Relaxed crystal structures

Lu2CoAl4Si2 (I4/mmm), relaxed in r2SCAN:
{"group": "I4/mmm", "cell": {"a": 4.03, "c": 18.967}, "sites": [["Lu", "4e", 0, 0, 0.186], ["Co", "2a", 0, 0, 0], ["Al", "8g", 0, 0.5, 0.0677], ["Si", "4e", 0, 0, 0.3362]]}
